Relaxed structures from a DFT study of the aqueous cleavage of the Si-O bond of Si(OSiH3)(OH)2-OSiH3 (a cluster model of SiO2) by H3PO4; 3 further explicit waters

They can include metastable forms and fragments. Learned potentials proposed many of the starting structures.

The reactants' complex (17 H, 11 O, 1 P and 3 Si atoms, singlet), relaxed in B3LYP-D4 in a continuum of water:
32
pbc="F F F"
O 0.803 1.203 0.711
Si 0.43 -0.117 1.605
O 1.711 -1.091 1.829
O -0.755 -0.968 0.849
Si -2.404 -0.958 0.641
O -0.095 0.382 3.046
Si -0.781 1.515 4.028
O 0.003 -1.334 -2.995
P 0.208 0.181 -2.694
O 1.366 0.473 -1.794
O 0.346 0.856 -4.122
O -1.156 0.725 -2.178
O -1.175 2.685 -0.531
O 2.828 -1.55 -0.61
O 0.445 -2.875 -1.006
H 1.087 1.011 -0.223
H 2.234 -1.318 1.019
H -3.038 -1.618 1.807
H -2.897 0.433 0.533
H -2.698 -1.719 -0.591
H -2.253 1.48 3.858
H -0.268 2.86 3.676
H -0.426 1.184 5.426
H 0.153 -1.978 -2.2
H -1.151 1.551 -1.566
H 1.16 0.634 -4.607
H -0.824 3.515 -0.889
H -0.484 2.35 0.084
H 3.769 -1.639 -0.821
H 2.482 -0.803 -1.152
H 1.393 -2.657 -0.855
H -0.014 -2.414 -0.277

The products' complex (17 H, 11 O, 1 P and 3 Si atoms, singlet), relaxed in B3LYP-D4 in a continuum of water:
32
pbc="F F F"
O 2.123 -1.806 0.411
Si 1.399 -0.494 -0.204
O 2.052 -0.115 -1.648
O 1.423 0.733 0.834
Si 0.912 1.983 1.776
O 0.513 -2.255 2.562
Si 0.844 -1.565 4.035
O -1.942 0.702 0.277
P -1.616 -0.804 0.029
O -2.534 -1.379 -1.088
O -1.723 -1.582 1.288
O -0.166 -0.839 -0.601
O -1.376 2.378 -1.558
O 0.125 0.974 -3.352
O -2.073 -0.639 -3.48
H 1.695 -2.137 1.24
H 2.986 0.132 -1.726
H 2.088 2.511 2.503
H -0.1 1.497 2.74
H 0.333 3.045 0.92
H 1.787 -0.432 3.865
H 1.481 -2.593 4.891
H -0.409 -1.076 4.661
H -1.726 1.37 -0.482
H -2.348 -1.072 -2.059
H -0.36 -2.045 2.125
H -0.829 3.072 -1.156
H -0.794 1.94 -2.229
H 0.905 0.607 -2.881
H -1.242 -0.1 -3.5
H -1.897 -1.411 -4.041
H 0.466 1.4 -4.154

An intermediate (17 H, 11 O, 1 P and 3 Si atoms, singlet), relaxed in B3LYP-D4 in a continuum of water:
32
pbc="F F F"
O 0.513 1.654 0.982
Si 0.155 0.128 1.626
O 1.385 -0.856 2.232
O -0.192 0.792 3.181
Si -1.53 0.816 4.116
O -1.379 -0.479 1.42
Si -2.146 -1.33 0.239
O 2.657 -1.928 0.242
P 1.797 -1.098 -0.791
O 2.598 -0.024 -1.478
O 0.581 -0.544 -0.037
O 1.309 -2.188 -1.809
O 1.259 2.116 -1.402
O 0.213 -1.146 -3.911
O -0.734 1.291 -2.898
H 0.389 2.379 1.613
H 1.525 -0.774 3.187
H -2.665 1.519 3.462
H -1.196 1.547 5.366
H -1.982 -0.551 4.49
H -1.508 -2.644 -0.009
H -3.53 -1.558 0.724
H -2.218 -0.565 -1.031
H 2.359 -1.678 1.167
H 1.889 1.296 -1.502
H 0.902 -1.801 -2.66
H 0.922 2.022 -0.432
H 0.469 1.898 -1.993
H 0.862 -0.969 -4.611
H -1.126 1.916 -3.531
H -0.112 -0.259 -3.629
H -1.468 1.015 -2.322

An intermediate (17 H, 11 O, 1 P and 3 Si atoms, singlet), relaxed in B3LYP-D4 in a continuum of water:
32
pbc="F F F"
O -0.874 -1.051 -0.787
Si 0.059 0.202 -0.214
O 0.09 0.513 1.414
O 0.746 1.268 -1.268
Si 2.206 1.45 -2.018
O -1.461 1.353 -0.331
Si -1.485 2.815 -1.186
O 2.169 -1.096 2.197
P 2.372 -1.587 0.807
O 3.892 -1.356 0.415
O 2.137 -3.121 0.595
O 1.493 -0.843 -0.224
O -0.173 -3.649 -0.385
O -2.043 0.16 3.124
O -3.521 0.74 0.973
H -1.795 -0.852 -1.01
H -2.328 1.09 0.196
H 3.295 1.588 -1.024
H 2.109 2.691 -2.82
H 2.486 0.303 -2.913
H -2.836 3.355 -0.911
H -0.462 3.74 -0.664
H -1.331 2.579 -2.634
H 0.813 0.048 1.897
H 4.16 -1.721 -0.447
H 1.221 -3.376 0.203
H -0.493 -2.736 -0.597
H -0.107 -4.106 -1.237
H -1.237 0.321 2.578
H -2.04 0.857 3.798
H -3.942 -0.062 0.626
H -3.119 0.483 1.848

An intermediate (17 H, 11 O, 1 P and 3 Si atoms, singlet), relaxed in B3LYP-D4 in a continuum of water:
32
pbc="F F F"
O 1.495 0.299 2.13
Si 0.504 -0.072 0.867
O -0.58 1.531 1.471
O -0.931 -0.856 1.021
Si -1.522 -2.328 0.565
O 1.434 -1.427 0.381
Si 2.5 -2.394 1.185
O -1.441 0.685 -1.854
P 0.022 1.266 -1.864
O 0.719 0.534 -3.054
O 0.736 0.754 -0.57
O 0.093 2.743 -1.99
O 1.375 -1.85 -2.35
O 0.319 3.847 0.524
O -2.979 1.515 0.134
H 1.21 1.012 2.719
H -0.202 2.42 1.2
H -0.855 -3.417 1.318
H -1.328 -2.545 -0.888
H -2.969 -2.326 0.878
H 3.803 -1.714 1.384
H 1.961 -2.807 2.504
H 2.708 -3.598 0.345
H -2.063 1.036 -1.149
H 0.972 -0.44 -2.848
H -3.433 2.366 0.025
H 1.395 -1.753 -1.367
H 0.665 -2.488 -2.525
H 0.312 3.568 -0.423
H 1.248 4.041 0.727
H -3.668 0.88 0.391
H -1.5 1.519 1.112
